Relaxed structures: P3221 SiO2(01-11) on Fm-3m CdO(100)

1 cell of SiO2(01-11) on 3 of CdO(100), with [2-1-10] along [001]; the film is strained by +3.2% and −3.5% in the plane and +0.4% along its normal. The learned potential PET-MAD placed the film on the substrate, for up to three pairs of terminations. DFT then relaxed up to 6 Å on each side of the interface, with the rest of the substrate held and the rest of the film rigid, and the same atoms of each slab alone.

The interface (30 Cd, 66 O and 18 Si atoms), relaxed in r2SCAN+rVV10:
114
Lattice="3.3274 3.3274 0 -6.6548 3.3274 0 0 0 56" pbc="T T F"
O -3.328 3.326 6.943
O 0 3.326 6.943
O 3.327 3.326 6.943
Cd -1.663 1.662 6.95
Cd -4.99 4.989 6.95
Cd -1.663 4.989 6.95
O -1.668 1.662 9.287
O 1.66 1.662 9.287
Cd -3.33 3.325 9.274
Cd -0.003 3.325 9.274
Cd 3.325 3.325 9.274
O -1.668 4.989 9.287
O 0 0 11.615
Cd -1.664 1.664 11.615
Cd 1.664 1.664 11.615
O -3.327 3.327 11.615
O 0 3.327 11.615
Cd -1.664 4.991 11.615
Cd 0 0 13.967
O -1.664 1.664 13.967
O 1.664 1.664 13.967
Cd -3.327 3.327 13.967
Cd 0 3.327 13.967
O -1.664 4.991 13.967
O 0 0 16.32
Cd -1.664 1.664 16.32
Cd 1.664 1.664 16.32
O -3.327 3.327 16.32
O 0 3.327 16.32
Cd -1.664 4.991 16.32
Cd 0 0 18.673
O -1.664 1.664 18.673
O 1.664 1.664 18.673
Cd -3.327 3.327 18.673
Cd 0 3.327 18.673
O -1.664 4.991 18.673
O 0 0 21.026
Cd -1.664 1.664 21.026
Cd 1.664 1.664 21.026
O -3.327 3.327 21.026
O 0 3.327 21.026
Cd -1.664 4.991 21.026
Cd 0 0 23.379
O -1.664 1.664 23.379
O 1.664 1.664 23.379
Cd -3.327 3.327 23.379
Cd 0 3.327 23.379
O -1.664 4.991 23.379
Cd -1.693 1.639 25.683
Cd 1.66 1.685 25.677
O 0.001 3.241 25.74
O -6.625 3.316 25.691
Cd -1.631 4.997 25.719
O -3.369 3.427 25.812
O -1.657 1.372 27.835
O -1.679 5.196 27.943
Cd -6.617 3.354 28.061
Cd -3.206 3.269 28.207
Cd -0.177 3.371 28.256
O 1.561 1.823 28.955
O -1.732 3.024 29.894
Si 1.771 2.315 30.504
O 1.108 3.781 30.733
O -3.276 5.725 30.744
O -4.011 2.395 30.913
Si -2.403 2.076 30.973
O 1.191 1.231 31.557
Si -5.349 2.936 31.616
O -1.885 2.421 32.461
O -2.019 5.786 33.156
Si -1.851 2.314 34.055
O -4.35 5.552 34.252
O -0.327 2.002 34.494
Si -2.773 5.253 34.478
O 0.655 4.359 34.598
O -2.482 3.668 34.688
Si 0.979 2.813 34.957
O -2.245 6.04 35.794
O 1.183 2.61 36.544
Si -2.07 5.877 37.393
O -1.223 2.422 37.577
O -3.846 2.251 37.734
Si 0.352 2.121 37.835
O -2.849 4.58 37.94
O -6.007 3.873 38.094
Si -2.547 3.028 38.28
O 0.846 2.949 39.127
O -2.381 2.847 39.877
Si 1.02 2.786 40.726
O -4.787 2.659 40.911
O -4.082 5.815 41.067
Si -3.212 2.358 41.169
O 0.242 1.489 41.273
O 0.411 4.11 41.427
Si -6.112 3.265 41.613
O -2.718 3.186 42.461
O -5.945 3.083 43.21
O 1.616 2.829 44.124
Si -2.518 3 44.05
O -0.97 2.725 44.367
Si -3.481 5.908 44.467
O -3.287 1.704 44.607
O -3.123 4.33 44.833
Si 0.349 3.463 44.925
O -6.412 3.464 45.749
O 0.62 3.229 46.478
O -1.801 2.998 47.321
Si -6.09 3.374 47.325
O -4.487 3.022 47.399
Si -3.124 3.768 47.518
Si -0.175 2.954 47.908
O -3.349 5.284 47.904
O 0.098 1.323 48.127
O 0.041 3.944 49.05

The strained slab of P3221 SiO2(01-11) alone (36 O and 18 Si atoms), relaxed in r2SCAN+rVV10:
54
Lattice="3.3274 3.3274 0 -6.6548 3.3274 0 0 0 33.6" pbc="T T F"
O -1.31 2.05 7.316
O -3.994 2.095 8.164
O -3.375 5.333 8.322
Si -2.359 1.828 8.402
Si 1.749 2.217 8.655
O -5.602 4.169 8.876
Si -1.958 5.889 8.943
O 0.995 3.526 8.976
O -2.134 2.62 9.843
O -1.908 5.565 10.523
Si -1.882 2.342 11.391
O -4.333 5.518 11.504
O -0.312 2.026 11.705
Si -2.757 5.174 11.833
O 0.703 4.349 11.94
Si 0.989 2.798 12.248
O -2.496 3.618 12.194
O -2.248 6.04 13.093
O 1.18 2.609 13.842
Si -2.074 5.876 14.691
O -1.226 2.421 14.876
O -3.849 2.251 15.033
Si 0.349 2.121 15.134
O -2.852 4.58 15.239
O -6.011 3.873 15.392
Si -2.551 3.028 15.578
O 0.842 2.949 16.426
O -2.385 2.846 17.176
Si 1.017 2.786 18.025
O -4.79 2.658 18.209
O -4.086 5.815 18.366
Si -3.215 2.357 18.467
O 0.238 1.489 18.572
O 0.407 4.11 18.726
Si -6.115 3.264 18.911
O -2.722 3.186 19.759
O -5.949 3.083 20.509
Si -2.522 3 21.349
O 1.613 2.828 21.423
O -0.974 2.725 21.666
Si -3.484 5.907 21.766
O -3.291 1.704 21.906
O -3.127 4.329 22.131
Si 0.345 3.462 22.223
O -6.415 3.463 23.048
O 0.616 3.228 23.777
O -1.805 2.998 24.62
Si -6.094 3.374 24.623
O -4.491 3.021 24.698
Si -3.127 3.768 24.816
Si -0.179 2.954 25.207
O -3.353 5.283 25.202
O 0.095 1.322 25.425
O 0.037 3.944 26.349
